Relaxed structures: Sb2CrO2S3

In Sb2CrO2S3, the spins of the Cr atoms were started parallel, alternating in sign from one plane of Cr to the next, or absent. Indices refer to the conventional cell of the ordered crystal (I4/mmm). The atoms, the lattice and the sizes of the moments relaxed in each state.

Sb2CrO2S3 (I4/mmm), spins ferromagnetic, relaxed in PBEsol:
{"group": "I4/mmm", "cell": {"a": 3.592, "c": 19.317}, "sites": [["Cr", "2a", 0, 0, 0], ["O", "4d", 0, 0.5, 0.25], ["S", "2b", 0, 0, 0.5], ["S", "4e", 0, 0, 0.1179], ["Sb", "4e", 0, 0, 0.3179]]}

Sb2CrO2S3 (I4/mmm), spins alternating (001) planes, relaxed in PBEsol:
{"group": "I4/mmm", "cell": {"a": 3.593, "c": 19.3}, "sites": [["Cr", "2a", 0, 0, 0], ["O", "4d", 0, 0.5, 0.25], ["S", "2b", 0, 0, 0.5], ["S", "4e", 0, 0, 0.118], ["Sb", "4e", 0, 0, 0.318]]}

Sb2CrO2S3 (started in I4/mmm), spins alternating (110) planes, relaxed in PBEsol:
{"group": "Fmmm", "cell": {"a": 5.076, "b": 5.08, "c": 19.326}, "sites": [["Cr", "4a", 0, 0, 0], ["O", "8f", 0.25, 0.25, 0.25], ["S", "4b", 0, 0, 0.5], ["S", "8i", 0, 0, 0.1174], ["Sb", "8i", 0, 0, 0.3178]]}

Sb2CrO2S3 (started in I4/mmm), spins alternating (101) planes, relaxed in PBEsol:
{"group": "C2/m", "cell": {"a": 19.815, "b": 3.597, "c": 3.559, "beta": 100.33}, "sites": [["Cr", "2a", 0, 0, 0], ["O", "4i", 0.2497, 0, 0.7498], ["S", "2d", 0, 0.5, 0.5], ["S", "4i", 0.1173, 0, 0.1174], ["Sb", "4i", 0.1826, 0.5, 0.6829]]}

Sb2CrO2S3 (I4/mmm), no spin, relaxed in PBEsol:
{"group": "I4/mmm", "cell": {"a": 3.572, "c": 19.28}, "sites": [["Cr", "2a", 0, 0, 0], ["O", "4d", 0, 0.5, 0.25], ["S", "2b", 0, 0, 0.5], ["S", "4e", 0, 0, 0.1136], ["Sb", "4e", 0, 0, 0.3181]]}
